Relaxed structures from a DFT study of Ni on Si's site at the Si core of the basal 30° Shockley partial in SiC (P63mc)

They can include metastable forms and reference structures, such as a clean host or a free molecule. Learned potentials proposed many of the starting structures, and made any amorphous part.

The defect in the perfect supercell (C448NiSi447, charge -2, net moment 2 μB), relaxed in r2SCAN:
896
Lattice="18.6574 -20.1532 -1.5388 18.6574 20.1532 1.5388 0 0 12.3107" pbc="T T T"
Si 17.778 -17.648 -0.021
C 17.759 -15.725 0.014
Si 15.996 -15.118 0.004
Si 21.32 -15.119 -0.005
C 15.988 -13.221 0.001
C 21.324 -13.223 0.002
Si 14.216 -12.597 0
Si 19.544 -12.601 -0.001
Si 24.874 -12.599 -0.001
C 14.213 -10.699 0
C 19.546 -10.7 0
C 24.877 -10.702 0
Si 10.661 -10.079 0
Si 15.992 -10.08 0
Si 21.322 -10.081 0
Si 26.653 -10.079 0
C 10.661 -8.189 0
C 15.992 -8.188 0
C 21.323 -8.189 0
C 26.653 -8.19 0
Si 7.107 -7.557 0
Si 12.438 -7.559 0
Si 17.769 -7.56 0
Si 23.099 -7.559 0
Si 28.431 -7.557 0
C 7.11 -5.665 -0.001
C 12.439 -5.663 0
C 17.769 -5.663 0
C 23.099 -5.663 0
C 28.43 -5.664 0.001
Si 5.329 -5.037 -0.001
Si 10.661 -5.04 0
Si 15.992 -5.041 0
Si 21.323 -5.041 0
Si 26.655 -5.039 0.001
Si 31.988 -5.034 0.001
C 5.335 -3.153 -0.002
C 10.664 -3.151 -0.001
C 15.993 -3.151 0
C 21.322 -3.151 0
C 26.652 -3.151 0.001
C 31.984 -3.149 0.002
Si 3.547 -2.518 -0.002
Si 8.883 -2.52 -0.001
Si 14.215 -2.52 0
Si 19.546 -2.521 0
Si 24.877 -2.52 0.001
Si 30.212 -2.517 0.002
C 35.416 -0.659 0.018
C 3.559 -0.628 -0.005
C 8.889 -0.625 -0.001
C 14.217 -0.625 0
C 19.546 -0.626 0
C 24.874 -0.625 0.001
C 30.201 -0.624 0.002
Si 10.661 -0.002 -0.001
Si 15.992 -0.002 0
Si 21.323 -0.002 0
Si 26.654 -0.002 0.001
Si 31.991 -0.006 0.005
C 18.654 -18.264 1.538
Si 20.425 -17.643 1.528
C 15.099 -15.738 1.542
C 20.432 -15.738 1.536
Si 18.651 -15.118 1.537
C 13.325 -13.226 1.54
C 18.659 -13.221 1.542
C 23.989 -13.227 1.539
Si 16.881 -12.599 1.538
Si 22.209 -12.598 1.539
C 11.549 -10.701 1.539
C 16.88 -10.7 1.539
C 22.212 -10.7 1.54
Si 13.327 -10.079 1.539
Si 18.658 -10.081 1.539
Si 23.987 -10.079 1.539
C 7.996 -8.19 1.539
C 13.326 -8.189 1.539
C 18.657 -8.188 1.539
C 23.988 -8.189 1.539
C 29.318 -8.19 1.539
Si 9.772 -7.558 1.539
Si 15.104 -7.559 1.539
Si 20.434 -7.56 1.539
Si 25.765 -7.559 1.539
C 9.774 -5.664 1.539
C 15.104 -5.663 1.539
C 20.434 -5.663 1.539
C 25.764 -5.663 1.539
C 31.095 -5.664 1.54
Si 7.995 -5.038 1.538
Si 13.327 -5.04 1.539
Si 18.658 -5.041 1.539
Si 23.989 -5.04 1.539
Si 29.321 -5.038 1.54
C 7.999 -3.151 1.538
C 13.328 -3.151 1.538
C 18.658 -3.151 1.539
C 23.987 -3.151 1.539
C 29.317 -3.151 1.54
Si 6.216 -2.518 1.537
Si 11.55 -2.52 1.538
Si 16.881 -2.52 1.539
Si 22.212 -2.52 1.539
Si 27.544 -2.519 1.54
Si 32.878 -2.51 1.543
C 6.225 -0.625 1.536
C 11.553 -0.625 1.538
C 16.881 -0.625 1.538
C 22.21 -0.625 1.539
C 27.538 -0.625 1.54
Si 2.636 -0.012 1.533
Si 7.994 -0.002 1.537
Si 13.327 -0.002 1.538
Si 18.657 -0.002 1.539
Si 23.988 -0.002 1.539
Si 29.32 -0.003 1.541
Si 34.657 -0.008 1.525
C 2.665 1.887 1.535
C 7.998 1.887 1.537
C 13.328 1.887 1.538
C 18.658 1.887 1.539
C 23.987 1.887 1.539
C 29.316 1.888 1.541
C 34.643 1.89 1.543
Si 4.43 2.511 1.536
Si 9.771 2.517 1.538
Si 15.104 2.518 1.539
Si 20.434 2.518 1.539
Si 25.766 2.518 1.54
Si 31.101 2.515 1.54
C 4.445 4.413 1.539
C 9.774 4.413 1.538
C 15.104 4.412 1.539
C 20.434 4.412 1.539
C 25.764 4.413 1.54
C 31.094 4.414 1.54
Si 7.994 5.035 1.538
Si 13.326 5.037 1.539
Si 18.658 5.037 1.539
Si 23.989 5.037 1.539
Si 29.322 5.035 1.54
C 7.996 6.925 1.538
C 13.327 6.925 1.539
C 18.657 6.924 1.539
C 23.988 6.925 1.539
C 29.317 6.926 1.539
Si 11.549 7.557 1.539
Si 16.88 7.558 1.539
Si 22.211 7.558 1.539
Si 27.543 7.556 1.539
C 16.88 9.449 1.539
C 22.211 9.45 1.539
C 11.55 9.45 1.539
C 27.541 9.451 1.539
Si 13.327 10.077 1.539
Si 18.657 10.078 1.539
Si 23.988 10.076 1.539
C 13.326 11.962 1.539
C 18.657 11.96 1.539
C 23.989 11.961 1.539
Si 15.105 12.599 1.539
Si 20.433 12.6 1.538
C 15.103 14.487 1.54
C 20.434 14.486 1.538
Si 18.656 15.134 1.538
C 18.658 17.008 1.535
Si 16.874 17.662 1.544
C 0.931 -0.659 1.627
C 32.847 -0.621 1.56
Si 0.008 -0.01 3.05
Si 17.772 -17.64 3.07
C 17.767 -15.738 3.079
Si 15.993 -15.121 3.078
Si 21.317 -15.122 3.074
C 15.991 -13.226 3.078
C 21.323 -13.227 3.078
Si 14.217 -12.599 3.078
Si 19.545 -12.598 3.078
Si 24.875 -12.599 3.077
C 14.215 -10.701 3.078
C 19.547 -10.699 3.079
C 24.877 -10.702 3.078
Si 10.661 -10.079 3.078
Si 15.993 -10.08 3.078
Si 21.323 -10.079 3.078
Si 26.653 -10.079 3.078
C 10.661 -8.189 3.078
C 15.992 -8.188 3.078
C 21.323 -8.188 3.078
C 26.653 -8.19 3.078
Si 7.106 -7.557 3.077
Si 12.438 -7.559 3.078
Si 17.769 -7.56 3.078
Si 23.1 -7.559 3.078
Si 28.431 -7.558 3.078
C 7.109 -5.664 3.077
C 12.439 -5.663 3.078
C 17.769 -5.663 3.078
C 23.099 -5.663 3.078
C 28.429 -5.664 3.078
Si 5.328 -5.036 3.076
Si 10.661 -5.04 3.077
Si 15.992 -5.041 3.078
Si 21.323 -5.041 3.078
Si 26.654 -5.039 3.078
Si 31.986 -5.036 3.079
C 5.333 -3.152 3.076
C 10.664 -3.151 3.077
C 15.993 -3.151 3.078
C 21.322 -3.151 3.078
C 26.651 -3.151 3.079
C 31.98 -3.152 3.081
Si 3.549 -2.511 3.07
Si 8.884 -2.519 3.076
Si 14.216 -2.52 3.077
Si 19.546 -2.521 3.078
Si 24.877 -2.52 3.078
Si 30.209 -2.518 3.08
C 3.572 -0.622 3.078
C 8.889 -0.625 3.076
C 14.217 -0.625 3.077
C 19.546 -0.625 3.078
C 24.874 -0.625 3.078
C 30.193 -0.625 3.086
C 35.531 -0.628 3.082
Si 5.33 -0.003 3.077
Si 10.661 -0.002 3.077
Si 15.992 -0.002 3.077
Si 21.323 -0.002 3.078
Si 26.653 -0.002 3.079
Si 31.977 -0.002 3.083
C 5.334 1.888 3.075
C 10.664 1.887 3.077
C 15.993 1.887 3.077
C 21.322 1.887 3.078
C 26.651 1.887 3.079
C 31.978 1.89 3.083
Si 7.103 2.516 3.076
Si 12.438 2.518 3.077
Si 17.769 2.518 3.078
Si 23.1 2.518 3.078
Si 28.432 2.517 3.079
Si 33.766 2.513 3.073
C 7.11 4.413 3.077
C 12.439 4.413 3.077
C 17.769 4.412 3.078
C 23.099 4.413 3.078
C 28.429 4.413 3.079
Si 5.327 5.032 3.076
Si 10.66 5.036 3.077
Si 15.992 5.037 3.078
Si 21.323 5.037 3.078
Si 26.655 5.036 3.078
Si 31.986 5.034 3.079
C 10.662 6.925 3.077
C 15.992 6.924 3.078
C 21.322 6.924 3.078
C 26.652 6.925 3.078
Si 8.883 7.555 3.077
Si 14.215 7.557 3.078
Si 19.546 7.558 3.078
Si 24.877 7.557 3.078
Si 30.208 7.555 3.078
C 14.215 9.45 3.078
C 19.546 9.45 3.078
C 8.885 9.451 3.078
C 24.876 9.45 3.078
Si 10.661 10.076 3.078
Si 15.992 10.078 3.078
Si 21.322 10.078 3.078
Si 26.653 10.076 3.078
C 15.992 11.961 3.078
C 21.323 11.962 3.077
Si 12.44 12.597 3.078
Si 17.77 12.6 3.077
Si 23.099 12.597 3.077
C 17.768 14.486 3.077
C 23.102 14.486 3.077
Si 15.993 15.119 3.08
Si 21.321 15.12 3.075
C 15.988 16.991 3.085
C 21.327 16.993 3.075
Si 19.544 17.661 3.08
C 18.653 -18.262 4.615
Si 20.431 -17.642 4.614
C 15.101 -15.74 4.618
C 20.434 -15.74 4.615
Si 18.655 -15.122 4.616
C 13.326 -13.227 4.617
C 18.658 -13.226 4.617
C 23.989 -13.228 4.616
Si 16.881 -12.6 4.617
Si 22.209 -12.6 4.616
C 11.549 -10.702 4.617
C 16.881 -10.701 4.617
C 22.212 -10.701 4.616
Si 13.327 -10.08 4.617
Si 18.658 -10.08 4.617
Si 23.988 -10.08 4.616
C 7.996 -8.19 4.616
C 13.327 -8.189 4.617
C 18.657 -8.188 4.617
C 23.988 -8.189 4.617
C 29.318 -8.19 4.617
Si 9.772 -7.558 4.616
Si 15.104 -7.559 4.617
Si 20.434 -7.559 4.617
Si 25.765 -7.559 4.617
C 9.774 -5.664 4.616
C 15.104 -5.663 4.617
C 20.434 -5.663 4.617
C 25.764 -5.664 4.617
C 31.093 -5.665 4.618
Si 7.995 -5.038 4.616
Si 13.327 -5.04 4.616
Si 18.658 -5.041 4.617
Si 23.989 -5.04 4.617
Si 29.32 -5.039 4.618
C 7.999 -3.151 4.616
C 13.329 -3.151 4.616
C 18.658 -3.151 4.617
C 23.987 -3.151 4.617
C 29.315 -3.152 4.619
Si 6.217 -2.518 4.614
Si 11.55 -2.52 4.616
Si 16.881 -2.52 4.616
Si 22.211 -2.52 4.617
Si 27.542 -2.52 4.618
Si 32.874 -2.518 4.618
C 0.881 -0.62 4.625
C 6.229 -0.625 4.616
C 11.554 -0.625 4.615
C 16.881 -0.625 4.616
C 22.209 -0.625 4.617
C 27.535 -0.625 4.62
C 32.866 -0.625 4.621
Si 2.658 -0.007 4.608
Si 7.998 -0.002 4.616
Si 13.328 -0.002 4.615
Si 18.657 -0.002 4.617
Si 23.987 -0.002 4.617
Si 29.315 -0.002 4.62
Si 34.653 -0.005 4.612
C 2.664 1.888 4.613
C 7.999 1.888 4.615
C 13.329 1.887 4.616
C 18.658 1.887 4.616
C 23.986 1.887 4.617
C 29.315 1.888 4.619
C 34.646 1.888 4.617
Si 4.436 2.513 4.613
Si 9.772 2.517 4.616
Si 15.104 2.518 4.616
Si 20.434 2.518 4.617
Si 25.765 2.518 4.617
Si 31.098 2.517 4.618
C 4.442 4.413 4.615
C 9.774 4.413 4.616
C 15.104 4.412 4.616
C 20.434 4.412 4.617
C 25.764 4.413 4.617
C 31.092 4.415 4.619
Si 7.994 5.035 4.616
Si 13.326 5.037 4.616
Si 18.658 5.037 4.617
Si 23.988 5.037 4.617
Si 29.32 5.036 4.618
C 7.997 6.925 4.616
C 13.327 6.925 4.616
C 18.657 6.924 4.617
C 23.987 6.925 4.617
C 29.317 6.926 4.617
Si 11.549 7.556 4.616
Si 16.88 7.558 4.616
Si 22.211 7.558 4.617
Si 27.542 7.556 4.617
C 16.88 9.45 4.617
C 11.55 9.45 4.617
C 22.211 9.45 4.617
C 27.541 9.451 4.617
Si 13.327 10.076 4.617
Si 18.657 10.078 4.616
Si 23.987 10.077 4.617
C 13.326 11.962 4.617
C 18.657 11.961 4.616
C 23.988 11.963 4.617
Si 15.104 12.597 4.617
Si 20.433 12.6 4.616
C 15.101 14.484 4.619
C 20.434 14.488 4.616
Si 18.654 15.12 4.616
C 18.652 16.991 4.619
Si 16.882 17.637 4.614
Si 0.002 -0.002 6.149
Si 19.538 17.644 6.15
Si 17.774 -17.641 6.162
C 17.767 -15.738 6.154
Si 15.993 -15.122 6.157
Si 21.318 -15.122 6.157
C 15.991 -13.226 6.156
C 21.323 -13.227 6.154
Si 14.217 -12.599 6.156
Si 19.545 -12.598 6.155
Si 24.875 -12.599 6.155
C 14.215 -10.701 6.156
C 19.547 -10.699 6.155
C 24.877 -10.702 6.155
Si 10.661 -10.079 6.155
Si 15.993 -10.08 6.156
Si 21.323 -10.08 6.155
Si 26.653 -10.079 6.155
C 10.662 -8.189 6.155
C 15.992 -8.188 6.155
C 21.323 -8.188 6.155
C 26.653 -8.19 6.156
Si 7.106 -7.556 6.155
Si 12.438 -7.559 6.155
Si 17.769 -7.56 6.156
Si 23.1 -7.559 6.155
Si 28.43 -7.558 6.156
C 7.108 -5.663 6.155
C 12.439 -5.663 6.155
C 17.769 -5.663 6.155
C 23.099 -5.663 6.156
C 28.428 -5.664 6.156
Si 5.327 -5.035 6.154
Si 10.661 -5.04 6.155
Si 15.992 -5.041 6.155
Si 21.323 -5.041 6.156
Si 26.654 -5.04 6.156
Si 31.985 -5.037 6.157
C 10.665 -3.151 6.154
C 15.993 -3.151 6.155
C 21.322 -3.151 6.156
C 26.651 -3.152 6.157
C 31.98 -3.152 6.157
C 5.332 -3.15 6.154
Si 3.548 -2.514 6.153
Si 8.885 -2.519 6.154
Si 14.216 -2.52 6.155
Si 19.546 -2.521 6.155
Si 24.876 -2.52 6.156
Si 30.208 -2.519 6.157
C 3.558 -0.623 6.15
C 8.894 -0.625 6.152
C 14.217 -0.625 6.155
C 19.545 -0.625 6.155
C 24.872 -0.625 6.156
C 30.202 -0.625 6.158
C 35.533 -0.624 6.157
Si 5.33 -0.004 6.152
Si 10.664 -0.002 6.154
Si 15.992 -0.002 6.155
Si 21.322 -0.002 6.156
Si 26.651 -0.002 6.157
Si 31.987 -0.003 6.158
C 5.333 1.888 6.153
C 10.665 1.887 6.154
C 15.993 1.887 6.155
C 21.322 1.887 6.156
C 26.65 1.888 6.157
C 31.981 1.888 6.157
Si 7.105 2.516 6.154
Si 12.438 2.518 6.155
Si 17.769 2.518 6.155
Si 23.1 2.518 6.156
Si 28.431 2.518 6.157
Si 33.766 2.514 6.157
C 7.109 4.413 6.154
C 12.44 4.413 6.155
C 17.769 4.412 6.155
C 23.099 4.412 6.156
C 28.427 4.414 6.157
Si 5.327 5.033 6.154
Si 10.661 5.036 6.155
Si 15.992 5.037 6.155
Si 21.323 5.037 6.155
Si 26.654 5.037 6.156
Si 31.986 5.034 6.157
C 10.662 6.925 6.155
C 15.992 6.924 6.155
C 21.322 6.925 6.155
C 26.652 6.926 6.156
Si 8.883 7.556 6.155
Si 14.215 7.557 6.155
Si 19.546 7.558 6.155
Si 24.877 7.557 6.156
Si 30.208 7.555 6.156
C 14.215 9.45 6.155
C 19.546 9.45 6.155
C 8.885 9.451 6.155
C 24.876 9.451 6.155
Si 10.661 10.075 6.155
Si 15.992 10.076 6.156
Si 21.322 10.078 6.155
Si 26.653 10.076 6.155
C 15.991 11.96 6.156
C 21.323 11.963 6.155
Si 12.439 12.596 6.156
Si 17.769 12.598 6.156
Si 23.098 12.599 6.155
C 17.767 14.484 6.156
C 23.099 14.49 6.154
Si 15.992 15.117 6.156
Si 21.318 15.121 6.153
C 15.988 17 6.158
C 21.321 17.005 6.152
C 18.657 -18.265 7.692
Si 20.429 -17.643 7.7
C 15.1 -15.739 7.693
C 20.433 -15.737 7.694
Si 18.653 -15.118 7.696
C 13.325 -13.227 7.695
C 18.659 -13.222 7.692
C 23.989 -13.227 7.693
Si 16.881 -12.599 7.695
Si 22.209 -12.598 7.693
C 11.549 -10.701 7.694
C 16.88 -10.7 7.694
C 22.212 -10.7 7.693
Si 13.327 -10.079 7.694
Si 18.658 -10.081 7.694
Si 23.987 -10.08 7.694
C 7.996 -8.19 7.694
C 13.327 -8.189 7.694
C 18.657 -8.188 7.694
C 23.988 -8.189 7.694
C 29.318 -8.19 7.695
Si 9.772 -7.558 7.694
Si 15.104 -7.559 7.694
Si 20.434 -7.56 7.694
Si 25.765 -7.559 7.695
C 9.774 -5.664 7.693
C 15.104 -5.663 7.694
C 20.434 -5.663 7.694
C 25.764 -5.664 7.695
C 31.094 -5.665 7.695
Si 7.995 -5.038 7.693
Si 13.327 -5.04 7.694
Si 18.658 -5.041 7.694
Si 23.988 -5.04 7.695
Si 29.32 -5.039 7.695
C 8 -3.152 7.692
C 13.329 -3.151 7.694
C 18.658 -3.151 7.694
C 23.987 -3.151 7.695
C 29.315 -3.152 7.695
Si 6.219 -2.518 7.692
Si 11.55 -2.52 7.693
Si 16.881 -2.52 7.694
Si 22.211 -2.52 7.695
Si 27.542 -2.52 7.695
Si 32.875 -2.518 7.697
C 0.884 -0.621 7.669
C 6.235 -0.625 7.685
C 11.554 -0.625 7.693
C 16.881 -0.625 7.694
C 22.209 -0.625 7.695
C 27.536 -0.625 7.694
C 32.868 -0.625 7.695
Si 2.663 -0.007 7.695
Si 8.001 -0.002 7.689
Si 13.327 -0.002 7.694
Si 18.657 -0.002 7.694
Si 23.987 -0.002 7.695
Si 29.317 -0.002 7.695
Si 34.657 -0.005 7.704
C 2.666 1.887 7.692
C 8.001 1.888 7.692
C 13.329 1.887 7.694
C 18.658 1.887 7.694
C 23.986 1.887 7.695
C 29.315 1.888 7.695
C 34.648 1.888 7.696
Si 4.438 2.513 7.694
Si 9.772 2.518 7.693
Si 15.104 2.518 7.694
Si 20.434 2.518 7.694
Si 25.765 2.518 7.695
Si 31.098 2.517 7.696
C 4.443 4.413 7.693
C 9.775 4.413 7.693
C 15.104 4.412 7.694
C 20.434 4.412 7.694
C 25.763 4.413 7.695
C 31.093 4.414 7.695
Si 7.995 5.035 7.693
Si 13.326 5.037 7.694
Si 18.658 5.037 7.694
Si 23.988 5.037 7.695
Si 29.32 5.035 7.695
C 7.997 6.926 7.693
C 13.327 6.925 7.694
C 18.657 6.924 7.694
C 23.987 6.925 7.694
C 29.317 6.926 7.695
Si 11.549 7.556 7.694
Si 16.881 7.557 7.694
Si 22.211 7.558 7.694
Si 27.542 7.556 7.694
C 16.881 9.449 7.694
C 11.55 9.45 7.694
C 22.211 9.45 7.694
C 27.541 9.451 7.694
Si 13.327 10.076 7.694
Si 18.658 10.077 7.694
Si 23.987 10.077 7.694
C 13.326 11.962 7.695
C 18.658 11.96 7.694
C 23.988 11.964 7.694
Si 15.104 12.597 7.695
Si 20.433 12.6 7.694
C 15.101 14.487 7.695
C 20.434 14.49 7.694
Si 18.654 15.12 7.694
C 18.655 17 7.693
Si 16.88 17.637 7.695
C 17.761 -15.724 9.221
Si 15.995 -15.118 9.232
Si 21.321 -15.119 9.236
C 15.989 -13.222 9.233
C 21.324 -13.223 9.23
Si 14.216 -12.597 9.234
Si 19.544 -12.601 9.235
Si 24.874 -12.599 9.233
C 14.214 -10.699 9.233
C 19.546 -10.7 9.233
C 24.877 -10.702 9.233
Si 10.661 -10.079 9.233
Si 15.992 -10.08 9.234
Si 21.322 -10.081 9.233
Si 26.653 -10.079 9.233
C 10.662 -8.189 9.233
C 15.992 -8.188 9.233
C 21.323 -8.189 9.233
C 26.653 -8.19 9.233
Si 7.107 -7.557 9.232
Si 12.438 -7.559 9.233
Si 17.769 -7.56 9.233
Si 23.099 -7.559 9.233
Si 28.431 -7.558 9.234
C 7.11 -5.665 9.232
C 12.439 -5.663 9.233
C 17.769 -5.663 9.233
C 23.099 -5.663 9.233
C 28.429 -5.664 9.234
Si 5.329 -5.036 9.233
Si 10.661 -5.04 9.232
Si 15.992 -5.041 9.233
Si 21.323 -5.041 9.233
Si 26.654 -5.039 9.234
Si 31.986 -5.036 9.234
C 5.336 -3.152 9.23
C 10.664 -3.151 9.232
C 15.993 -3.151 9.233
C 21.322 -3.151 9.233
C 26.652 -3.151 9.234
C 31.981 -3.152 9.234
Si 3.552 -2.51 9.236
Si 8.884 -2.52 9.232
Si 14.216 -2.52 9.233
Si 19.546 -2.521 9.233
Si 24.877 -2.52 9.234
Si 30.209 -2.518 9.234
C 3.59 -0.621 9.217
C 8.89 -0.625 9.231
C 14.217 -0.625 9.233
C 19.545 -0.626 9.233
C 24.874 -0.625 9.234
C 30.197 -0.625 9.231
C 35.539 -0.627 9.235
Si 0.021 -0.013 9.243
Si 5.34 -0.002 9.223
Si 10.662 -0.002 9.232
Si 15.992 -0.002 9.233
Si 21.322 -0.002 9.233
Si 26.653 -0.002 9.234
Si 31.982 -0.002 9.234
C 5.337 1.889 9.23
C 10.664 1.887 9.232
C 15.993 1.887 9.233
C 21.322 1.887 9.233
C 26.651 1.887 9.234
C 31.98 1.889 9.232
Si 7.105 2.517 9.231
Si 12.438 2.518 9.232
Si 17.769 2.518 9.233
Si 23.1 2.518 9.234
Si 28.432 2.517 9.235
Si 33.768 2.512 9.241
C 7.111 4.414 9.232
C 12.44 4.413 9.233
C 17.769 4.412 9.233
C 23.099 4.413 9.233
C 28.429 4.413 9.234
Si 5.328 5.033 9.233
Si 10.661 5.036 9.233
Si 15.992 5.037 9.233
Si 21.323 5.037 9.233
Si 26.655 5.036 9.234
Si 31.987 5.033 9.234
C 10.662 6.925 9.233
C 15.992 6.924 9.233
C 21.322 6.925 9.233
C 26.652 6.925 9.233
Si 8.883 7.555 9.233
Si 14.215 7.557 9.233
Si 19.546 7.558 9.233
Si 24.877 7.557 9.233
Si 30.209 7.555 9.233
C 14.215 9.45 9.233
C 19.546 9.45 9.233
C 8.884 9.451 9.233
C 24.876 9.45 9.232
Si 10.661 10.075 9.233
Si 15.992 10.077 9.233
Si 21.322 10.078 9.233
Si 26.653 10.076 9.233
C 15.991 11.96 9.233
C 21.323 11.962 9.232
Si 12.439 12.596 9.234
Si 17.769 12.597 9.232
Si 23.098 12.599 9.233
C 17.767 14.484 9.231
C 23.1 14.49 9.232
Si 15.993 15.118 9.234
Si 21.319 15.122 9.234
C 15.989 17.001 9.234
C 21.323 17.005 9.233
Si 19.539 17.644 9.235
Si 17.782 -17.642 9.253
C 0.979 -0.679 10.634
C 18.652 -18.154 10.775
Si 20.408 -17.646 10.768
C 15.104 -15.737 10.773
C 20.448 -15.726 10.771
Si 18.655 -15.137 10.774
C 13.325 -13.226 10.772
C 18.657 -13.229 10.772
C 23.988 -13.227 10.771
Si 16.882 -12.601 10.773
Si 22.208 -12.599 10.771
C 11.549 -10.701 10.772
C 16.88 -10.7 10.772
C 22.212 -10.7 10.772
Si 13.326 -10.079 10.772
Si 18.657 -10.081 10.772
Si 23.987 -10.08 10.772
C 7.996 -8.19 10.771
C 13.326 -8.188 10.772
C 18.657 -8.188 10.772
C 23.988 -8.189 10.772
C 29.318 -8.19 10.772
Si 9.772 -7.558 10.772
Si 15.104 -7.559 10.772
Si 20.434 -7.56 10.772
Si 25.765 -7.559 10.772
C 9.774 -5.664 10.771
C 15.104 -5.663 10.772
C 20.434 -5.663 10.772
C 25.764 -5.664 10.773
C 31.095 -5.664 10.773
Si 7.995 -5.038 10.771
Si 13.327 -5.04 10.772
Si 18.658 -5.041 10.772
Si 23.989 -5.04 10.772
Si 29.321 -5.038 10.773
C 7.999 -3.152 10.77
C 13.328 -3.151 10.771
C 18.658 -3.151 10.772
C 23.987 -3.151 10.772
C 29.317 -3.151 10.773
Si 6.217 -2.518 10.77
Si 11.55 -2.52 10.771
Si 16.881 -2.521 10.772
Si 22.212 -2.521 10.772
Si 27.544 -2.519 10.773
Si 32.88 -2.512 10.773
C 6.227 -0.625 10.769
C 11.553 -0.625 10.771
C 16.881 -0.625 10.772
C 22.21 -0.625 10.772
C 27.538 -0.625 10.773
C 32.854 -0.622 10.761
Si 2.653 -0.014 10.757
Si 7.995 -0.002 10.771
Si 13.327 -0.002 10.771
Si 18.657 -0.002 10.772
Si 23.988 -0.002 10.773
Si 29.32 -0.002 10.773
Si 34.66 -0.01 10.797
C 2.669 1.887 10.768
C 7.999 1.888 10.771
C 13.328 1.887 10.771
C 18.658 1.887 10.772
C 23.987 1.887 10.772
C 29.317 1.888 10.773
C 34.647 1.889 10.772
Si 4.432 2.512 10.77
Si 9.771 2.517 10.771
Si 15.103 2.518 10.772
Si 20.434 2.518 10.772
Si 25.766 2.518 10.773
Si 31.101 2.515 10.774
C 4.446 4.414 10.77
C 9.775 4.413 10.771
C 15.104 4.412 10.772
C 20.434 4.412 10.772
C 25.764 4.413 10.773
C 31.094 4.413 10.773
Si 7.994 5.035 10.771
Si 13.326 5.037 10.772
Si 18.658 5.037 10.772
Si 23.989 5.037 10.772
Si 29.322 5.035 10.773
C 7.997 6.926 10.771
C 13.327 6.924 10.772
C 18.657 6.924 10.772
C 23.988 6.925 10.772
C 29.317 6.926 10.772
Si 11.549 7.556 10.772
Si 16.88 7.558 10.772
Si 22.211 7.558 10.772
Si 27.543 7.556 10.772
C 16.88 9.449 10.772
C 11.55 9.45 10.772
C 22.211 9.45 10.772
C 27.541 9.451 10.772
Si 13.327 10.076 10.772
Si 18.657 10.078 10.772
Si 23.988 10.076 10.771
C 13.326 11.962 10.772
C 18.657 11.961 10.772
C 23.989 11.962 10.771
Si 15.104 12.597 10.772
Si 20.434 12.599 10.771
C 15.102 14.485 10.771
C 20.434 14.487 10.771
Si 18.654 15.119 10.771
C 18.653 16.99 10.766
Si 16.884 17.637 10.778
Ni 0.009 -0.011 12.263
Si 5.32 -0.005 12.308
C 5.332 1.887 12.309
C 10.664 1.887 12.31
C 15.993 1.887 12.31
C 21.322 1.887 12.311
C 26.652 1.887 12.312
C 31.982 1.888 12.312
Si 7.102 2.515 12.309
Si 12.438 2.518 12.31
Si 17.769 2.518 12.311
Si 23.1 2.518 12.311
Si 28.433 2.517 12.312
Si 33.772 2.512 12.313
C 7.109 4.413 12.31
C 12.439 4.412 12.31
C 17.769 4.412 12.311
C 23.099 4.412 12.311
C 28.429 4.413 12.312
Si 5.327 5.032 12.31
Si 10.66 5.036 12.31
Si 15.992 5.037 12.311
Si 21.323 5.037 12.311
Si 26.655 5.036 12.311
Si 31.99 5.033 12.312
C 10.662 6.925 12.311
C 15.992 6.924 12.311
C 21.322 6.924 12.311
C 26.653 6.925 12.311
Si 8.883 7.556 12.31
Si 14.215 7.557 12.311
Si 19.546 7.558 12.311
Si 24.877 7.557 12.311
Si 30.209 7.555 12.311
C 14.215 9.45 12.311
C 19.546 9.449 12.311
C 8.885 9.451 12.311
C 24.876 9.45 12.31
Si 10.661 10.076 12.311
Si 15.992 10.078 12.311
Si 21.322 10.078 12.311
Si 26.653 10.075 12.311
C 15.992 11.961 12.311
C 21.323 11.962 12.31
Si 12.44 12.597 12.312
Si 17.77 12.6 12.311
Si 23.1 12.596 12.31
C 17.768 14.486 12.311
C 23.104 14.484 12.309
Si 15.994 15.12 12.31
Si 21.324 15.118 12.312
C 15.989 16.993 12.309
C 21.334 16.988 12.31
Si 19.555 17.658 12.298
